Relaxed surfaces of YMnWO6 (Pna21)

Miller indices refer to the conventional cell with roughly a = 10.9 Å, b = 5.3 Å, c = 7.3 Å. A slab's termination, or an adsorbate's site, needn't be the most stable one. Unless it was free, the lattice is the bulk crystal's, which may come from another functional.

A (310) slab with O2H added as an adsorbate (1 H, 12 Mn, 74 O, 12 W and 12 Y atoms, net moment 47 μB), relaxed in r2SCAN with the first 34 atoms held:
111
Lattice="7.2299 0 0 0 19.0565 0 0 0 24.2834" pbc="T T F"
O 0.592 1.084 6.355
O 6.432 12.157 6.538
O 5.337 7.819 6.948
O 3.446 15.063 6.943
O 0.263 15.096 6.968
O 0.222 9.455 7.082
O 3.189 9.383 7.254
O 1.914 17.271 7.255
O 6.983 5.687 7.378
O 3.802 5.76 7.402
Mn 7.168 7.515 7.379
Y 5.546 14.079 7.396
O 1.729 11.767 7.611
O 5.425 16.415 7.572
Mn 0.038 16.81 7.605
O 5.451 1.752 7.745
O 1.8 7.202 7.676
W 3.697 7.681 7.7
Y 5.428 4.121 7.782
W 7.154 11.058 7.791
W 3.534 16.739 7.867
W 0.133 1.221 7.992
Mn 3.503 11.109 8.02
O 0.327 3.177 8.24
Y 1.771 4.97 8.229
Y 1.773 14.016 8.243
Mn 3.662 1.316 8.323
O 5.313 10.612 8.308
O 3.346 3.189 8.405
O 4.046 18.47 8.505
O 6.844 18.535 8.47
O 3.876 12.925 8.735
O 1.859 0.948 8.791
O 6.909 13.079 8.864
O 6.714 7.765 9.433
O 0.526 15.852 9.425
O 3.169 15.953 9.43
O 4.052 7.873 9.45
O 0.253 10.617 9.68
O 5.444 3.793 9.943
O 3.248 10.739 10.016
O 3.127 5.154 10.114
O 6.972 1.499 10.289
O 0.451 5.269 10.27
O 3.952 1.54 10.445
Mn 0.015 3.344 10.421
Y 5.369 9.737 10.406
O 1.823 13.142 10.353
Y 5.464 18.863 10.536
W 3.671 3.476 10.606
Mn 7.215 12.556 10.663
W 3.599 12.583 10.791
O 5.428 16.579 10.795
O 1.842 2.971 10.92
W -0.001 6.958 10.948
O 1.794 7.549 10.879
O 5.389 11.995 10.885
Y 1.807 0.717 11.142
W 0.04 16.082 11.126
Mn 3.588 6.952 11.161
Mn 3.62 16.204 11.327
O 0.346 18.009 11.264
O 5.439 6.412 11.397
O 4.064 14.296 11.424
O 3.337 18.025 11.394
Y 1.723 9.892 11.463
O 6.736 14.399 11.553
O 1.858 15.742 11.746
O 6.882 8.773 11.754
O 3.886 8.919 12.102
O 4.123 3.709 12.308
O 0.405 11.682 12.335
O 3.078 11.78 12.303
O 6.744 3.618 12.415
O 3.309 6.437 12.902
O 5.481 18.595 12.892
O 0.277 6.567 13.035
O 3.959 16.314 13.144
O 3.26 0.991 13.346
O 0.459 1.053 13.262
O 6.97 16.359 13.253
Mn 0.062 18.215 13.38
Y 5.405 5.525 13.513
O 1.721 8.872 13.476
Y 5.433 14.487 13.462
Mn 7.13 8.372 13.749
W 3.744 18.301 13.662
W 7.17 2.797 13.917
O 5.39 12.307 13.852
Y 1.809 15.305 13.929
O 1.877 17.735 13.921
W 3.557 8.475 13.992
Mn 3.684 2.744 14.19
O 1.835 3.117 14.189
O 5.355 7.73 14.161
O 0.227 13.821 14.184
W 0.063 11.835 14.264
Mn 3.613 12.029 14.346
Y 1.951 5.472 14.377
O 6.822 10.071 14.421
O 3.434 13.895 14.383
O 5.553 2.243 14.529
O 3.873 10.073 14.69
O 1.809 11.731 14.71
O 3.904 4.439 14.819
O 7.077 4.45 14.842
O 2.849 7.362 15.249
O 4.259 18.157 15.284
O 6.811 12.084 16.16
O 0.327 13.1 16.854
H 0.067 12.882 17.761

A (310) slab with O2H added as an adsorbate (1 H, 12 Mn, 74 O, 12 W and 12 Y atoms, net moment 47 μB), relaxed in r2SCAN with the first 34 atoms held:
111
Lattice="7.2299 0 0 0 19.0565 0 0 0 24.2834" pbc="T T F"
O 0.592 1.084 6.355
O 6.432 12.157 6.538
O 5.337 7.819 6.948
O 3.446 15.063 6.943
O 0.263 15.096 6.968
O 0.222 9.455 7.082
O 3.189 9.383 7.254
O 1.914 17.271 7.255
O 6.983 5.687 7.378
O 3.802 5.76 7.402
Mn 7.168 7.515 7.379
Y 5.546 14.079 7.396
O 1.729 11.767 7.611
O 5.425 16.415 7.572
Mn 0.038 16.81 7.605
O 5.451 1.752 7.745
O 1.8 7.202 7.676
W 3.697 7.681 7.7
Y 5.428 4.121 7.782
W 7.154 11.058 7.791
W 3.534 16.739 7.867
W 0.133 1.221 7.992
Mn 3.503 11.109 8.02
O 0.327 3.177 8.24
Y 1.771 4.97 8.229
Y 1.773 14.016 8.243
Mn 3.662 1.316 8.323
O 5.313 10.612 8.308
O 3.346 3.189 8.405
O 4.046 18.47 8.505
O 6.844 18.535 8.47
O 3.876 12.925 8.735
O 1.859 0.948 8.791
O 6.909 13.079 8.864
O 6.729 7.807 9.448
O 4.054 7.868 9.448
O 0.532 15.812 9.435
O 3.13 15.893 9.36
O 0.245 10.802 9.77
O 5.449 3.787 9.938
O 3.255 10.711 10.007
O 3.127 5.144 10.108
O 6.973 1.474 10.298
O 0.451 5.272 10.263
O 3.971 1.532 10.438
Mn 0.015 3.309 10.417
Y 5.349 9.699 10.438
O 1.784 13.077 10.355
W 3.67 3.455 10.597
Mn 7.176 12.529 10.644
Y 5.464 18.817 10.573
W 3.583 12.581 10.788
O 5.481 16.516 10.831
O 1.848 2.95 10.918
O 1.804 7.545 10.877
O 5.406 11.981 10.855
W 0.007 6.941 10.954
W 0.071 16.022 11.14
Y 1.85 0.672 11.177
Mn 3.586 6.924 11.159
Mn 3.649 16.184 11.345
O 0.373 17.942 11.266
O 5.442 6.414 11.388
O 3.372 18.014 11.441
Y 1.755 9.857 11.494
O 4.054 14.231 11.47
O 6.774 14.23 11.457
O 6.9 8.787 11.76
O 1.84 15.688 11.787
O 3.897 8.904 12.104
O 4.129 3.701 12.297
O 0.383 11.663 12.283
O 3.078 11.738 12.284
O 6.749 3.594 12.402
O 3.315 6.424 12.906
O 0.283 6.56 13.004
O 5.494 18.553 12.952
O 0.45 1.02 13.243
O 3.253 0.963 13.286
O 6.977 16.288 13.262
Mn 0.063 18.173 13.398
Y 5.409 5.478 13.505
O 1.739 8.843 13.49
O 3.973 16.325 13.49
Y 5.426 14.481 13.573
Mn 7.141 8.363 13.754
O 5.381 12.271 13.757
W 3.761 18.268 13.756
W 7.171 2.758 13.899
W 3.574 8.429 14.005
Y 1.856 15.352 13.955
O 1.851 17.742 13.983
O 0.3 13.768 14.059
Mn 3.678 2.684 14.161
O 1.832 3.075 14.188
O 5.371 7.701 14.161
W 0.054 11.849 14.212
Mn 3.603 11.979 14.317
Y 1.961 5.42 14.374
O 6.854 10.065 14.424
O 3.406 13.816 14.409
O 5.556 2.218 14.512
O 3.892 10.033 14.693
O 1.788 11.652 14.706
O 3.902 4.396 14.796
O 7.084 4.431 14.817
O 2.865 7.322 15.258
O 4.221 18.397 15.393
O 6.653 12.317 16.052
O 5.964 13.588 16.108
H 5.244 13.364 16.714

A (310) slab with O2H added as an adsorbate (1 H, 12 Mn, 74 O, 12 W and 12 Y atoms, net moment 47 μB), relaxed in r2SCAN with the first 34 atoms held:
111
Lattice="7.2299 0 0 0 19.0565 0 0 0 24.2834" pbc="T T F"
O 0.592 1.084 6.355
O 6.432 12.157 6.538
O 5.337 7.819 6.948
O 3.446 15.063 6.943
O 0.263 15.096 6.968
O 0.222 9.455 7.082
O 3.189 9.383 7.254
O 1.914 17.271 7.255
O 6.983 5.687 7.378
O 3.802 5.76 7.402
Mn 7.168 7.515 7.379
Y 5.546 14.079 7.396
O 1.729 11.767 7.611
O 5.425 16.415 7.572
Mn 0.038 16.81 7.605
O 5.451 1.752 7.745
O 1.8 7.202 7.676
W 3.697 7.681 7.7
Y 5.428 4.121 7.782
W 7.154 11.058 7.791
W 3.534 16.739 7.867
W 0.133 1.221 7.992
Mn 3.503 11.109 8.02
O 0.327 3.177 8.24
Y 1.771 4.97 8.229
Y 1.773 14.016 8.243
Mn 3.662 1.316 8.323
O 5.313 10.612 8.308
O 3.346 3.189 8.405
O 4.046 18.47 8.505
O 6.844 18.535 8.47
O 3.876 12.925 8.735
O 1.859 0.948 8.791
O 6.909 13.079 8.864
O 6.718 7.766 9.437
O 4.056 7.87 9.45
O 0.519 15.843 9.43
O 3.172 15.954 9.43
O 0.254 10.615 9.678
O 5.446 3.792 9.943
O 3.25 10.733 10.009
O 3.13 5.152 10.113
O 6.975 1.499 10.289
O 0.455 5.269 10.272
O 3.953 1.538 10.445
Mn 0.017 3.344 10.422
Y 5.372 9.736 10.404
O 1.817 13.137 10.353
Y 5.47 18.863 10.536
W 3.673 3.475 10.607
Mn 7.205 12.561 10.657
W 3.598 12.589 10.791
O 5.427 16.584 10.792
O 1.845 2.97 10.922
O 1.801 7.545 10.877
O 5.385 11.993 10.87
W 0.003 6.957 10.952
Y 1.808 0.713 11.141
W 0.033 16.072 11.132
Mn 3.594 6.948 11.161
Mn 3.629 16.2 11.328
O 0.346 18.007 11.265
O 5.446 6.407 11.399
Y 1.734 9.875 11.443
O 4.055 14.289 11.431
O 3.347 18.021 11.403
O 6.709 14.405 11.566
O 1.862 15.742 11.734
O 6.886 8.772 11.759
O 3.894 8.913 12.095
O 4.127 3.71 12.309
O 0.39 11.648 12.328
O 3.064 11.769 12.294
O 6.751 3.621 12.417
O 3.318 6.438 12.903
O 5.493 18.597 12.894
O 0.286 6.572 13.037
O 3.973 16.307 13.148
O 0.47 1.058 13.255
O 6.987 16.362 13.268
O 3.276 0.997 13.353
Mn 0.075 18.218 13.379
Y 5.417 5.526 13.516
O 1.733 8.877 13.471
Y 5.463 14.483 13.572
W 3.759 18.305 13.66
Mn 7.146 8.383 13.759
O 5.391 12.293 13.758
W 7.181 2.798 13.917
Y 1.847 15.325 13.903
O 1.891 17.747 13.915
W 3.569 8.472 13.986
O 0.323 13.792 14.047
Mn 3.695 2.747 14.193
O 1.844 3.119 14.196
O 5.368 7.736 14.16
W 0.076 11.84 14.216
Mn 3.613 12.014 14.31
Y 1.959 5.472 14.379
O 3.427 13.876 14.406
O 5.566 2.245 14.534
O 6.863 10.076 14.479
O 3.893 10.072 14.677
O 1.806 11.691 14.739
O 3.915 4.442 14.821
O 7.088 4.454 14.841
O 2.858 7.365 15.246
O 4.271 18.145 15.282
O 6.659 12.368 16.046
O 5.97 13.639 16.081
H 5.247 13.425 16.685

A (310) slab (12 Mn, 72 O, 12 W and 12 Y atoms, net moment 48 μB), relaxed in r2SCAN with the first 34 atoms held:
108
Lattice="7.2299 0 0 0 19.0565 0 0 0 24.2834" pbc="T T F"
O 0.592 1.084 6.355
O 6.432 12.157 6.538
O 5.337 7.819 6.948
O 3.446 15.063 6.943
O 0.263 15.096 6.968
O 0.222 9.455 7.082
O 3.189 9.383 7.254
O 1.914 17.271 7.255
O 6.983 5.687 7.378
O 3.802 5.76 7.402
Mn 7.168 7.515 7.379
Y 5.546 14.079 7.396
O 1.729 11.767 7.611
O 5.425 16.415 7.572
Mn 0.038 16.81 7.605
O 5.451 1.752 7.745
O 1.8 7.202 7.676
W 3.697 7.681 7.7
Y 5.428 4.121 7.782
W 7.154 11.058 7.791
W 3.534 16.739 7.867
W 0.133 1.221 7.992
Mn 3.503 11.109 8.02
O 0.327 3.177 8.24
Y 1.771 4.97 8.229
Y 1.773 14.016 8.243
Mn 3.662 1.316 8.323
O 5.313 10.612 8.308
O 3.346 3.189 8.405
O 4.046 18.47 8.505
O 6.844 18.535 8.47
O 3.876 12.925 8.735
O 1.859 0.948 8.791
O 6.909 13.079 8.864
O 3.122 15.905 9.366
O 6.708 7.772 9.455
O 4.047 7.873 9.453
O 0.499 15.812 9.478
O 0.257 10.622 9.681
O 5.444 3.8 9.945
O 3.267 10.739 10.02
O 3.121 5.158 10.108
O 6.969 1.491 10.309
O 0.443 5.281 10.289
Mn 0.009 3.324 10.427
Y 5.373 9.728 10.389
O 1.813 13.127 10.366
O 3.961 1.552 10.45
W 3.666 3.472 10.606
Mn 7.192 12.612 10.619
Y 5.45 18.849 10.596
W 3.599 12.601 10.814
O 1.841 2.971 10.925
O 1.79 7.548 10.882
O 5.405 12 10.9
O 5.455 16.576 10.859
W 7.213 6.948 10.968
Y 1.835 0.698 11.188
Mn 3.576 6.935 11.163
W 0.051 16.075 11.178
O 0.345 17.995 11.335
O 5.428 6.421 11.416
Y 1.759 9.82 11.393
Mn 3.623 16.224 11.358
O 4.057 14.267 11.495
O 3.354 18.057 11.478
O 6.735 14.389 11.677
O 6.882 8.808 11.763
O 1.828 15.748 11.84
O 3.873 8.926 12.102
O 4.115 3.734 12.307
O 0.432 11.673 12.327
O 3.094 11.775 12.327
O 6.736 3.641 12.418
O 3.294 6.468 12.919
O 0.261 6.623 13.048
O 5.474 18.598 12.995
O 3.229 1.012 13.317
O 0.431 1.078 13.28
O 6.961 16.357 13.382
Y 5.388 5.532 13.54
O 1.698 8.935 13.474
O 3.94 16.369 13.546
Mn 0.047 18.231 13.462
Y 5.387 14.579 13.554
Mn 7.118 8.438 13.763
W 3.748 18.326 13.793
W 7.149 2.809 13.918
W 3.539 8.489 13.992
Y 1.812 15.427 14.002
O 1.836 17.795 14.04
W 0.081 11.866 14.08
O 5.415 12.343 14.099
Mn 3.654 2.738 14.181
O 1.809 3.133 14.21
O 5.345 7.781 14.172
Y 1.93 5.468 14.388
Mn 3.554 12.033 14.404
O 0.187 13.786 14.382
O 3.37 13.861 14.41
O 5.53 2.276 14.532
O 6.805 10.165 14.529
O 3.837 10.092 14.702
O 3.877 4.452 14.815
O 7.06 4.484 14.84
O 1.723 11.729 14.829
O 2.817 7.391 15.245
O 4.207 18.462 15.431
